Relaxed structures from a DFT study of benzaldehyde adsorbed on 4H-SiC(0001), with one OH on each top Si atom

They can include metastable forms and reference structures, such as a clean host or a free molecule. Learned potentials proposed many of the starting structures, and made any amorphous part.

A slab (C55H30O13Si48), relaxed in r2SCAN+rVV10 with the first 36 atoms held:
146
Lattice="10.6518 0 0 -5.3259 9.2248 0 0 0 32" pbc="T T F"
H 0 0 5
H 5.326 0 5
H 2.663 1.538 5
H 7.989 1.538 5
H 0 3.075 5
H 5.326 3.075 5
H -2.663 4.613 5
H 2.663 4.613 5
H 0 6.15 5
H 5.326 6.15 5
H -2.663 7.688 5
H 2.663 7.688 5
C 0 0 6.098
C 5.326 0 6.098
C 2.663 1.537 6.098
C 7.989 1.537 6.098
C 0 3.075 6.098
C 5.326 3.075 6.098
C -2.663 4.612 6.098
C 2.663 4.612 6.098
C 0 6.15 6.098
C 5.326 6.15 6.098
C -2.663 7.687 6.098
C 2.663 7.687 6.098
Si 3.551 0 6.729
Si 8.877 0 6.729
Si 0.888 1.537 6.729
Si 6.213 1.537 6.729
Si -1.775 3.075 6.729
Si 3.551 3.075 6.729
Si 0.888 4.612 6.729
Si 6.213 4.612 6.729
Si -1.775 6.15 6.729
Si 3.551 6.15 6.729
Si -4.438 7.687 6.729
Si 0.888 7.687 6.729
C 3.551 0.001 8.617
C 8.877 0.001 8.617
C 0.888 1.536 8.617
C 6.214 1.536 8.617
C -1.775 3.076 8.617
C 3.55 3.076 8.617
C 0.888 4.611 8.617
C 6.213 4.611 8.617
C -1.775 6.151 8.617
C 3.551 6.151 8.617
C -4.438 7.686 8.617
C 0.888 7.686 8.617
Si 2.663 1.539 9.247
Si 7.989 1.539 9.246
Si 0 3.073 9.246
Si 5.326 3.073 9.245
Si -2.663 4.614 9.246
Si 2.663 4.614 9.246
Si 0 6.149 9.246
Si 5.326 6.148 9.247
Si -2.663 7.689 9.246
Si 2.663 7.689 9.247
Si -5.326 9.223 9.247
Si 0 9.223 9.246
C 2.663 1.542 11.13
C 7.989 1.541 11.128
C 0.001 3.07 11.128
C 5.325 3.07 11.128
C -2.663 4.617 11.13
C 2.663 4.616 11.13
C 0.001 6.146 11.128
C 5.326 6.146 11.131
C -2.663 7.691 11.13
C 2.663 7.692 11.13
C 0 9.22 11.13
C 5.327 9.22 11.13
Si 1.776 0.005 11.766
Si 7.101 0.006 11.765
Si 4.438 1.531 11.764
Si 9.764 1.532 11.764
Si 1.775 3.081 11.766
Si 7.101 3.08 11.761
Si -0.886 4.606 11.761
Si 4.438 4.606 11.763
Si -3.551 6.158 11.766
Si 1.775 6.156 11.765
Si -0.888 7.68 11.765
Si 4.438 7.682 11.766
C -0.881 4.596 13.65
C 1.782 0.016 13.657
C 7.107 0.017 13.657
C 4.444 1.52 13.655
C 9.769 1.522 13.655
C 1.78 3.091 13.66
C 7.105 3.09 13.651
C 4.444 4.595 13.655
C -3.546 6.169 13.66
C 1.781 6.166 13.657
C -0.882 7.67 13.656
C 4.443 7.671 13.659
Si 2.676 1.554 14.266
Si 8.001 1.557 14.264
Si 0.01 3.056 14.267
Si 5.338 3.055 14.261
Si -2.651 4.63 14.252
Si 2.675 4.631 14.264
Si 0.011 6.129 14.265
Si 5.336 6.131 14.264
Si -2.65 7.708 14.276
Si 2.675 7.707 14.269
Si -5.314 9.207 14.266
Si 0.012 9.204 14.265
O 2.797 1.624 15.913
O 8.097 1.637 15.915
O 0.106 2.987 15.916
O 5.43 2.973 15.914
O -2.529 4.683 15.895
O 2.778 4.717 15.916
O 0.114 6.046 15.916
O 5.409 6.042 15.916
O -2.509 7.771 15.919
O 2.762 7.782 15.918
O 0.107 9.124 15.916
O -5.185 9.154 15.906
H 1.979 1.912 16.347
H 7.313 2.045 16.315
H -0.707 2.643 16.32
H 4.636 2.572 16.303
H 7.332 5.012 16.347
H 1.975 5.09 16.312
H -0.685 5.671 16.323
H 4.597 5.656 16.285
H 1.962 8.165 16.312
H -0.695 8.741 16.306
H -3.265 8.129 16.412
H 4.699 8.796 16.372
O -4.124 8.012 18.516
H 5.132 6.568 18.728
C 6.205 6.853 18.667
H 5.563 4.271 18.819
C 7.142 5.725 18.789
C -2.128 5.94 18.82
H -1.758 6.956 18.756
C 7.502 3.344 18.944
C 6.636 4.426 18.856
C -1.267 4.859 18.917
H -0.195 5.018 18.938
H 7.111 2.334 18.983
H -1.099 2.719 19.04
C -1.778 3.562 18.975

A slab (C55H30O13Si48), relaxed in r2SCAN+rVV10 with the first 36 atoms held:
146
Lattice="10.6518 0 0 -5.3259 9.2248 0 0 0 32" pbc="T T F"
H 0 0 5
H 5.326 0 5
H 2.663 1.538 5
H 7.989 1.538 5
H 0 3.075 5
H 5.326 3.075 5
H -2.663 4.613 5
H 2.663 4.613 5
H 0 6.15 5
H 5.326 6.15 5
H -2.663 7.688 5
H 2.663 7.688 5
C 0 0 6.098
C 5.326 0 6.098
C 2.663 1.537 6.098
C 7.989 1.537 6.098
C 0 3.075 6.098
C 5.326 3.075 6.098
C -2.663 4.612 6.098
C 2.663 4.612 6.098
C 0 6.15 6.098
C 5.326 6.15 6.098
C -2.663 7.687 6.098
C 2.663 7.687 6.098
Si 3.551 0 6.729
Si 8.877 0 6.729
Si 0.888 1.537 6.729
Si 6.213 1.537 6.729
Si -1.775 3.075 6.729
Si 3.551 3.075 6.729
Si 0.888 4.612 6.729
Si 6.213 4.612 6.729
Si -1.775 6.15 6.729
Si 3.551 6.15 6.729
Si -4.438 7.687 6.729
Si 0.888 7.687 6.729
C 3.551 0 8.617
C 8.877 0.001 8.617
C 0.888 1.535 8.617
C 6.214 1.536 8.617
C -1.775 3.076 8.617
C 3.551 3.075 8.617
C 0.888 4.611 8.617
C 6.213 4.611 8.617
C -1.775 6.151 8.617
C 3.551 6.151 8.617
C -4.438 7.685 8.617
C 0.888 7.686 8.617
Si 2.664 1.538 9.247
Si 7.989 1.539 9.246
Si 0.001 3.072 9.245
Si 5.326 3.073 9.247
Si -2.663 4.614 9.246
Si 2.664 4.614 9.246
Si 0.001 6.148 9.245
Si 5.326 6.148 9.247
Si -2.663 7.688 9.247
Si 2.664 7.689 9.246
Si -5.325 9.223 9.247
Si 0.001 9.223 9.246
C 2.664 1.54 11.13
C 7.989 1.541 11.129
C 0.001 3.069 11.127
C 5.326 3.07 11.131
C -2.663 4.616 11.128
C 2.665 4.616 11.129
C 0.001 6.145 11.127
C 5.327 6.145 11.131
C -2.663 7.691 11.131
C 2.664 7.691 11.129
C 0.001 9.22 11.129
C 5.327 9.219 11.131
Si 1.776 0.005 11.768
Si 7.102 0.005 11.764
Si 4.439 1.53 11.766
Si 9.764 1.53 11.764
Si 1.778 3.08 11.761
Si 7.102 3.081 11.765
Si -0.887 4.605 11.759
Si 4.439 4.606 11.767
Si -3.549 6.155 11.766
Si 1.777 6.155 11.763
Si -0.886 7.68 11.763
Si 4.439 7.68 11.766
C 1.783 3.09 13.649
C -0.882 4.595 13.646
C 1.782 0.015 13.664
C 7.107 0.015 13.655
C 4.444 1.519 13.659
C 9.769 1.519 13.656
C 7.107 3.091 13.657
C 4.444 4.595 13.66
C -3.544 6.165 13.66
C 1.783 6.165 13.655
C -0.88 7.669 13.653
C 4.444 7.67 13.658
Si 2.675 1.557 14.27
Si 8.001 1.555 14.265
Si 0.014 3.056 14.252
Si 5.339 3.054 14.267
Si -2.648 4.63 14.265
Si 2.675 4.629 14.266
Si 0.013 6.127 14.258
Si 5.339 6.13 14.269
Si -2.647 7.703 14.268
Si 2.675 7.705 14.265
Si -5.314 9.205 14.272
Si 0.013 9.203 14.264
O 2.775 1.643 15.919
O 8.082 1.625 15.916
O 0.144 2.994 15.894
O 5.44 2.972 15.917
O -2.504 4.687 15.91
O 2.772 4.7 15.916
O 0.099 6.034 15.91
O 5.45 6.067 15.915
O -2.511 7.758 15.914
O 2.765 7.786 15.916
O -5.229 9.132 15.921
O 0.107 9.113 15.915
H 1.976 2.02 16.323
H 7.285 2.02 16.305
H 4.637 2.603 16.318
H 1.95 5.016 16.323
H -0.689 5.596 16.273
H 4.662 5.703 16.344
H 1.964 8.172 16.307
H -0.692 8.725 16.307
H 4.621 8.756 16.315
H -0.64 2.659 16.355
H 7.407 5.081 16.395
H -3.324 7.999 16.382
H 8.069 3.311 18.721
O -2.722 5.898 18.661
H 9.306 1.146 18.807
C -0.809 2.086 18.848
C -1.502 3.283 18.799
C -0.804 4.495 18.841
C -1.522 5.778 18.783
C 0.584 2.089 18.933
C 0.589 4.492 18.928
H -0.868 6.675 18.851
H 1.122 1.149 18.957
C 1.283 3.29 18.971
H 2.366 3.289 19.026
H 1.122 5.438 18.951

A slab (C55H30O13Si48), relaxed in r2SCAN+rVV10 with the first 36 atoms held:
146
Lattice="10.6518 0 0 -5.3259 9.2248 0 0 0 32" pbc="T T F"
H 0 0 5
H 5.326 0 5
H 2.663 1.538 5
H 7.989 1.538 5
H 0 3.075 5
H 5.326 3.075 5
H -2.663 4.613 5
H 2.663 4.613 5
H 0 6.15 5
H 5.326 6.15 5
H -2.663 7.688 5
H 2.663 7.688 5
C 0 0 6.098
C 5.326 0 6.098
C 2.663 1.537 6.098
C 7.989 1.537 6.098
C 0 3.075 6.098
C 5.326 3.075 6.098
C -2.663 4.612 6.098
C 2.663 4.612 6.098
C 0 6.15 6.098
C 5.326 6.15 6.098
C -2.663 7.687 6.098
C 2.663 7.687 6.098
Si 3.551 0 6.729
Si 8.877 0 6.729
Si 0.888 1.537 6.729
Si 6.213 1.537 6.729
Si -1.775 3.075 6.729
Si 3.551 3.075 6.729
Si 0.888 4.612 6.729
Si 6.213 4.612 6.729
Si -1.775 6.15 6.729
Si 3.551 6.15 6.729
Si -4.438 7.687 6.729
Si 0.888 7.687 6.729
C 3.551 0.002 8.617
C 8.877 0.001 8.617
C 0.888 1.536 8.617
C 6.214 1.536 8.617
C -1.775 3.076 8.617
C 3.551 3.076 8.617
C 0.888 4.612 8.617
C 6.214 4.611 8.617
C -1.775 6.151 8.617
C 3.551 6.152 8.617
C -4.438 7.686 8.616
C 0.888 7.686 8.617
Si 2.663 1.54 9.246
Si 7.989 1.539 9.247
Si 0.001 3.073 9.246
Si 5.327 3.073 9.247
Si -2.663 4.613 9.246
Si 2.663 4.614 9.246
Si 0 6.148 9.246
Si 5.326 6.149 9.245
Si -2.662 7.69 9.245
Si 2.663 7.689 9.246
Si -5.325 9.223 9.246
Si 0.001 9.223 9.247
C 2.663 1.542 11.129
C 7.989 1.542 11.13
C 0.001 3.071 11.129
C 5.327 3.07 11.13
C -2.662 4.616 11.129
C 2.663 4.617 11.128
C 0 6.146 11.13
C 5.326 6.146 11.127
C -2.662 7.693 11.127
C 2.663 7.693 11.13
C 0.001 9.221 11.131
C 5.327 9.221 11.128
Si 1.776 0.007 11.763
Si 7.102 0.008 11.767
Si 4.439 1.532 11.765
Si 9.765 1.531 11.764
Si 1.776 3.082 11.764
Si 7.103 3.08 11.767
Si -0.887 4.606 11.764
Si 4.438 4.607 11.762
Si -3.549 6.157 11.759
Si 1.776 6.157 11.764
Si -0.887 7.682 11.764
Si 4.438 7.682 11.762
C -3.543 6.167 13.646
C 1.781 0.017 13.655
C 7.108 0.018 13.66
C 4.443 1.521 13.657
C 9.77 1.521 13.654
C 1.781 3.092 13.656
C 7.108 3.091 13.662
C -0.881 4.595 13.656
C 4.442 4.597 13.651
C 1.781 6.167 13.657
C -0.882 7.671 13.658
C 4.443 7.672 13.654
Si 2.675 1.557 14.265
Si 8.003 1.557 14.276
Si 0.012 3.054 14.264
Si 5.335 3.058 14.267
Si -2.651 4.633 14.261
Si 2.676 4.632 14.265
Si 0.012 6.13 14.263
Si 5.34 6.131 14.252
Si -2.651 7.706 14.262
Si 2.675 7.706 14.267
Si -5.313 9.205 14.264
Si 0.013 9.207 14.265
O 2.768 1.63 15.915
O 8.167 1.607 15.917
O 0.099 2.97 15.916
O 5.428 3.002 15.908
O -2.56 4.735 15.911
O 2.763 4.708 15.915
O 0.106 6.046 15.915
O 5.471 6.066 15.893
O -2.556 7.778 15.913
O 2.773 7.775 15.918
O -5.21 9.123 15.914
O 0.125 9.135 15.913
H 1.969 2.009 16.314
H -0.688 2.542 16.295
H 4.66 2.595 16.336
H 1.966 5.1 16.306
H 7.298 5.154 16.288
H -0.697 5.663 16.303
H -3.373 8.113 16.317
H 1.98 8.163 16.322
H -0.677 8.794 16.337
H 4.641 8.752 16.317
H 4.697 5.704 16.351
H 7.396 1.851 16.453
O 6.825 2.449 18.495
C 7.269 3.573 18.604
H 8.364 3.758 18.565
H 4.586 3.738 18.769
C 5.058 4.712 18.826
C 6.454 4.786 18.771
C 7.087 6.029 18.831
H -2.482 6.078 18.771
C 4.312 5.872 18.937
C 6.337 7.191 18.939
H 3.23 5.822 18.97
C 4.95 7.112 18.99
H -3.824 8.157 18.975
H 4.359 8.018 19.064

A slab (C55H30O13Si48), relaxed in r2SCAN+rVV10 with the first 36 atoms held:
146
Lattice="10.6518 0 0 -5.3259 9.2248 0 0 0 32" pbc="T T F"
H 0 0 5
H 5.326 0 5
H 2.663 1.538 5
H 7.989 1.538 5
H 0 3.075 5
H 5.326 3.075 5
H -2.663 4.613 5
H 2.663 4.613 5
H 0 6.15 5
H 5.326 6.15 5
H -2.663 7.688 5
H 2.663 7.688 5
C 0 0 6.098
C 5.326 0 6.098
C 2.663 1.537 6.098
C 7.989 1.537 6.098
C 0 3.075 6.098
C 5.326 3.075 6.098
C -2.663 4.612 6.098
C 2.663 4.612 6.098
C 0 6.15 6.098
C 5.326 6.15 6.098
C -2.663 7.687 6.098
C 2.663 7.687 6.098
Si 3.551 0 6.729
Si 8.877 0 6.729
Si 0.888 1.537 6.729
Si 6.213 1.537 6.729
Si -1.775 3.075 6.729
Si 3.551 3.075 6.729
Si 0.888 4.612 6.729
Si 6.213 4.612 6.729
Si -1.775 6.15 6.729
Si 3.551 6.15 6.729
Si -4.438 7.687 6.729
Si 0.888 7.687 6.729
C 3.551 0.002 8.617
C 8.877 0.001 8.616
C 0.887 1.537 8.618
C 6.214 1.536 8.617
C -1.775 3.076 8.617
C 3.551 3.076 8.616
C 0.887 4.611 8.617
C 6.214 4.611 8.617
C -1.775 6.151 8.617
C 3.55 6.151 8.616
C -4.438 7.686 8.617
C 0.887 7.686 8.617
Si 0 -0.001 9.245
Si 2.663 1.54 9.246
Si 7.989 1.538 9.246
Si 0 3.074 9.249
Si 5.326 3.073 9.245
Si -2.662 4.614 9.247
Si 2.663 4.614 9.245
Si 0 6.148 9.248
Si 5.326 6.148 9.244
Si -2.662 7.69 9.246
Si 2.663 7.689 9.245
Si 0 9.223 9.247
C 2.663 1.543 11.13
C 7.99 1.54 11.129
C -0.001 3.073 11.134
C 5.326 3.07 11.127
C -2.661 4.616 11.13
C 2.663 4.616 11.127
C 0 6.145 11.132
C 5.326 6.146 11.126
C -2.661 7.693 11.129
C 2.663 7.692 11.128
C 0 9.22 11.131
C 5.326 9.222 11.128
Si 1.776 0.007 11.764
Si 7.101 0.006 11.765
Si 4.438 1.531 11.764
Si 9.764 1.532 11.766
Si 1.775 3.082 11.766
Si 7.101 3.079 11.761
Si -0.887 4.609 11.775
Si 4.438 4.605 11.76
Si -3.55 6.156 11.759
Si 1.777 6.155 11.763
Si -0.886 7.68 11.767
Si 4.438 7.682 11.759
C 7.105 3.088 13.649
C -3.546 6.167 13.646
C 1.784 6.165 13.649
C 4.444 7.673 13.649
C 1.781 0.017 13.656
C 7.106 0.016 13.66
C 4.443 1.521 13.656
C 9.77 1.522 13.658
C 1.781 3.093 13.659
C -0.883 4.601 13.677
C 4.444 4.595 13.651
C -0.881 7.671 13.66
Si 5.337 6.133 14.248
Si 2.675 1.557 14.265
Si 8.001 1.557 14.264
Si 0.013 3.057 14.273
Si 5.338 3.056 14.26
Si -2.66 4.63 14.266
Si 2.677 4.633 14.265
Si 0.019 6.138 14.281
Si -2.651 7.704 14.258
Si 2.677 7.704 14.261
Si -5.314 9.205 14.264
Si 0.011 9.207 14.27
O 2.774 1.639 15.916
O 8.095 1.645 15.915
O 0.117 2.966 15.922
O 5.426 2.979 15.913
O -2.646 4.688 15.913
O 2.773 4.715 15.914
O 0.241 6.11 15.911
O 5.452 6.066 15.894
O -2.539 7.772 15.905
O 2.799 7.785 15.911
O -5.221 9.12 15.914
O 0.106 9.145 15.92
H 1.974 2.019 16.313
H 7.293 2.027 16.305
H -0.686 2.595 16.32
H 4.624 2.594 16.302
H 1.979 5.121 16.301
H 7.183 5.077 16.257
H 4.659 5.718 16.332
H -3.354 8.078 16.332
H 1.983 8.1 16.328
H 4.64 8.715 16.306
H -0.691 8.782 16.336
H -0.493 6.049 16.541
O -1.211 6.269 18.399
H -1.949 4.396 18.579
C -2.127 5.491 18.581
H 6.439 3.848 18.789
C 7.124 5.883 18.786
C -3.893 7.231 18.848
H -3.115 7.984 18.788
C 6.145 4.891 18.857
H 4.043 4.471 19.007
C 4.807 5.239 18.974
C 4.448 6.582 19.028
C 5.424 7.577 18.971
H 5.135 8.62 19.011
H 3.402 6.856 19.106
